Relaxed surfaces of BaGa2As2 (P2/m)

Miller indices refer to the conventional cell with roughly a = 9.8 Å, b = 4.1 Å, c = 12.8 Å, beta = 95.5°. A slab's termination, or an adsorbate's site, needn't be the most stable one. Unless it was free, the lattice is the bulk crystal's, which may come from another functional.

A (210) slab (32 As, 16 Ba and 32 Ga atoms), relaxed in r2SCAN+rVV10:
80
Lattice="12.7784 0 0 1.0365 12.7633 0 0 0 27.0409" pbc="T T F"
Ba 4.379 7.184 8.466
As 4.2 10.466 8.463
Ba 6.872 3.645 8.627
Ba 0.996 9.989 8.597
As 12.615 0.398 8.689
Ga 3.9 1.55 8.744
As 3.669 3.98 8.659
Ga 6.575 10.882 8.712
As 7.595 6.772 8.791
As 6.13 0.512 8.866
Ga 1.25 4.37 8.858
As 1.051 6.807 8.898
As 9.936 3.237 8.978
Ga 3.246 12.695 8.977
Ba 10.422 12.746 8.972
Ga 11.432 7.194 9.094
As 10.657 9.51 9.185
Ga 12.298 2.756 9.383
Ga 9.686 5.631 9.542
Ga 8.174 9.103 9.479
Ga 3.965 4.299 11.185
Ga 5.664 0.813 11.402
Ga 1.325 7.128 11.449
As 3.128 0.533 11.543
Ga 11.345 9.932 11.624
As 3.783 6.747 11.693
Ba 4.303 9.976 11.711
Ba 12.764 0.02 11.906
As 12.784 3.227 11.934
As 6.152 3.254 11.876
Ba 6.952 6.389 11.931
As 1.025 9.578 11.877
As 7.654 9.533 11.973
As 10.1 6.065 12.139
Ba 9.447 2.794 12.195
As 10.623 12.288 12.249
Ga 2.445 2.834 12.335
Ga 12.529 5.641 12.61
Ga 8.133 11.937 12.648
Ga 9.837 8.49 12.816
Ga 3.978 6.909 14.225
Ga 5.682 3.463 14.393
Ga 1.286 9.758 14.431
Ga 11.37 12.565 14.706
As 3.192 3.112 14.792
Ba 4.368 12.606 14.846
As 3.714 9.334 14.901
Ba 12.793 2.616 15.134
As 6.161 5.867 15.068
Ba 6.863 9.011 15.11
As 1.031 12.173 15.107
As 12.789 5.821 15.163
As 7.663 12.146 15.165
Ba 9.512 5.423 15.33
As 10.032 8.653 15.348
Ga 2.47 5.467 15.417
As 9.65 2.103 15.497
Ga 7.114 1.823 15.639
Ga 12.49 8.272 15.591
Ga 9.85 11.101 15.856
Ga 4.129 9.769 17.499
Ga 5.641 6.297 17.561
Ga 1.517 12.643 17.658
As 3.158 5.889 17.856
Ga 2.383 8.205 17.946
Ba 3.393 2.653 18.069
Ga 10.569 2.705 18.064
As 12.764 8.593 18.143
As 3.879 12.163 18.062
As 6.648 2.125 18.175
As 6.22 8.628 18.25
Ga 12.565 11.029 18.183
Ga 8.879 1.086 18.296
Ga 7.24 4.517 18.329
As 12.942 2.238 18.352
Ba 12.819 5.41 18.444
As 10.146 11.42 18.382
Ba 6.943 11.754 18.414
As 9.615 4.934 18.578
Ba 9.436 8.215 18.575

A (001) slab (8 As, 4 Ba and 8 Ga atoms), relaxed in r2SCAN+rVV10 with the first 9 atoms held:
20
Lattice="4.1017 0 0 0 9.8327 0 0 0 26.551" pbc="T T F"
As 2.051 7.374 11.176
Ba 0 0 11.466
As 2.051 2.459 11.756
Ga 0 3.893 12.136
Ga 2.051 7.593 13.668
As 0 8.864 14.522
As 0 4.132 14.637
Ba 2.051 1.53 15.032
Ga 2.051 5.583 14.981
Ba 2.051 8.199 7.995
As 0 0.776 8.349
As 0 5.644 8.257
Ga 2.051 4.267 8.472
Ga 2.051 1.959 9.169
Ga 0 5.955 10.818
Ga 0 8.029 16.924
As 2.051 6.631 17.312
Ba 0 4.254 17.914
Ga 0 0.37 18.105
As 2.051 1.731 18.379

A (001) slab (8 As, 4 Ba and 8 Ga atoms), relaxed in r2SCAN+rVV10 with the first 9 atoms held:
20
Lattice="4.1017 0 0 0 9.8327 0 0 0 26.9748" pbc="T T F"
As 0 8.864 11.625
As 0 4.132 11.74
Ba 2.051 1.53 12.136
Ga 2.051 5.583 12.084
Ga 0 8.202 14.092
As 2.051 6.704 14.381
Ba 0 4.243 14.923
As 2.051 1.781 15.465
Ga 0 0.284 15.755
As 2.051 7.212 8.314
Ba 0 9.718 8.425
Ga 0 5.802 8.53
As 2.051 2.207 8.826
Ga 0 3.499 9.294
Ga 2.051 7.612 10.829
Ga 2.051 3.15 17.814
Ba 2.051 6.858 17.76
As 0 4.465 18.174
As 0 9.308 18.199
Ga 2.051 0.846 18.415

A (11-1) slab (24 As, 12 Ba and 24 Ga atoms), relaxed in r2SCAN+rVV10:
60
Lattice="10.6539 0 0 -2.8224 13.1205 0 0 0 26.4988" pbc="T T F"
Ga 9.387 4.939 7.603
As 9.824 2.7 8.368
Ba -1.348 8.072 8.352
As 3.824 9.719 8.65
As 7.083 5.88 8.826
As 0.848 12.964 8.795
Ga 3.105 11.963 9.107
Ba 3.969 6.573 9.224
Ba -2.572 13.048 9.229
Ga 6.178 3.74 9.599
Ga 8.033 2.317 9.95
Ga 0.218 10.925 9.897
Ga 1.908 9.291 10.106
As 3.859 3.531 10.288
As 0.861 7.101 10.439
As 4.76 13.068 10.566
As -1.926 10.215 10.781
Ga 3.72 1.114 10.976
Ba 0.706 3.933 10.973
Ga 7.607 6.145 11.296
Ba 5.563 9.97 11.538
Ga -1.222 7.853 11.762
As 1.434 0.901 12.076
As 8.279 3.82 12.157
Ga 2.715 13.098 12.178
As 5.368 6.75 12.331
As 2.334 10.616 12.453
Ga 4.373 4.437 12.578
Ga -1.592 11.652 12.888
Ba 9.075 0.943 13.249
Ba 2.337 7.503 13.249
Ga 6.266 3.354 13.611
Ga 0.301 10.568 13.921
As 2.339 4.39 14.046
As -0.695 8.256 14.168
Ga 1.958 1.908 14.321
As 7.048 11.186 14.342
As 6.061 0.984 14.422
Ga 5.895 7.152 14.737
Ba -0.889 5.036 14.961
Ga 7.72 8.86 15.203
Ga 3.775 0.771 15.523
Ba 3.967 11.073 15.526
As 6.599 4.791 15.718
As -0.086 1.937 15.932
As 3.812 7.905 16.06
As 0.815 11.475 16.211
Ga 2.765 5.715 16.392
Ga 7.294 12.689 16.549
Ga 4.455 4.081 16.602
Ga -1.505 11.266 16.9
Ba 7.245 1.958 17.27
Ba 0.705 8.433 17.275
Ga 1.569 3.043 17.392
As 3.825 2.042 17.704
As 8.244 9.126 17.673
As 0.85 5.286 17.849
Ba 6.021 6.934 18.146
As 5.503 12.306 18.131
Ga 5.941 10.066 18.896

A (10-1) slab (32 As, 16 Ba and 32 Ga atoms), relaxed in r2SCAN+rVV10:
80
Lattice="8.2034 0 0 0 15.28 0 0 0 32.1542" pbc="T T F"
Ba 0 14.913 8.045
Ba 0 7.99 8.082
As 4.102 10.328 9.354
As 0 10.479 9.625
As 2.107 13.604 9.731
As 6.097 13.604 9.731
Ba 2.058 3.934 9.761
Ba 6.145 3.934 9.761
As 2.086 6.967 10.147
As 6.117 6.967 10.147
As 0 1.751 10.39
As 4.102 1.765 10.374
Ga 2.128 9.472 10.549
Ga 6.076 9.472 10.549
Ga 4.102 12.406 10.655
Ga 0 12.656 10.769
Ga 2.089 0.385 10.986
Ga 6.114 0.385 10.986
Ga 0 6.333 11.518
Ga 4.102 6.279 11.587
Ga 4.102 3.641 12.324
Ga 0 3.73 12.36
Ga 2.047 9.252 12.945
Ga 6.157 9.252 12.945
Ga 4.102 12.508 13.135
Ga 0 12.536 13.219
Ga 2.034 0.513 13.382
Ga 6.169 0.513 13.382
As 0 7.811 13.542
As 4.102 7.81 13.565
As 2.045 3.104 13.686
As 6.158 3.104 13.686
As 2.055 11.426 14.213
As 6.148 11.426 14.213
As 4.102 14.734 14.402
As 0 14.764 14.467
Ba 2.047 6.045 15.403
Ba 6.156 6.045 15.403
Ba 0 2.199 16.097
Ba 4.102 2.16 16.057
Ba 0 9.821 16.072
Ba 4.102 9.818 16.082
Ba 2.054 13.594 16.751
Ba 6.149 13.594 16.751
As 4.102 4.875 17.688
As 0 4.905 17.752
As 2.046 8.214 17.941
As 6.157 8.214 17.941
As 2.057 1.255 18.468
As 6.147 1.255 18.468
As 0 11.829 18.589
As 4.102 11.828 18.612
Ga 2.068 3.846 18.772
Ga 6.136 3.846 18.772
Ga 4.102 7.103 18.936
Ga 0 7.131 19.019
Ga 2.055 10.387 19.209
Ga 6.148 10.387 19.209
Ga 4.102 0.629 19.794
Ga 0 0.718 19.83
Ga 4.102 13.306 20.637
Ga 0 13.361 20.568
Ga 2.012 3.974 21.168
Ga 6.191 3.974 21.168
Ga 4.102 6.983 21.385
Ga 0 7.233 21.499
Ga 1.974 10.167 21.605
Ga 6.229 10.167 21.605
As 0 2.594 21.781
As 4.102 2.608 21.764
As 2.015 12.673 22.007
As 6.188 12.673 22.007
Ba 2.043 0.425 22.393
Ba 6.16 0.425 22.393
As 1.995 6.036 22.423
As 6.208 6.036 22.423
As 4.102 9.161 22.529
As 0 9.311 22.8
Ba 4.102 4.726 24.109
Ba 4.102 11.649 24.072

A (101) slab (16 As, 8 Ba and 16 Ga atoms), relaxed in r2SCAN+rVV10:
40
Lattice="4.1017 0 0 0 16.9251 0 0 0 30.1915" pbc="T T F"
Ba 2.051 3.115 7.939
Ga 0 5.371 8.803
Ga 0 13.673 9.148
As 0 11.269 9.186
As 2.051 15.106 9.277
As 2.051 6.431 9.826
As 0 2.847 10.203
Ga 2.051 11.525 10.649
Ba 0 8.533 11.088
Ba 0 16.861 11.308
Ga 2.051 13.752 11.503
Ga 2.051 3.112 11.7
Ga 2.051 5.463 12.157
As 2.051 10.439 12.899
As 0 14.032 12.916
As 2.051 1.354 13.444
As 0 6.15 13.46
Ga 0 11.649 13.846
Ga 0 2.028 14.816
Ba 2.051 8.02 15.123
Ba 2.051 15.4 15.068
Ga 0 4.466 15.376
Ga 0 11.771 16.345
As 0 0.345 16.732
As 2.051 5.141 16.748
As 0 9.388 17.275
As 2.051 12.981 17.292
Ga 2.051 1.032 18.034
Ga 2.051 3.383 18.491
Ga 2.051 9.668 18.688
Ba 0 6.559 18.884
Ba 0 14.887 19.103
Ga 2.051 11.895 19.542
As 0 3.648 19.989
As 2.051 0.064 20.365
As 2.051 8.314 20.915
Ga 0 9.747 21.043
As 0 12.151 21.006
Ga 0 1.123 21.388
Ba 2.051 3.38 22.253
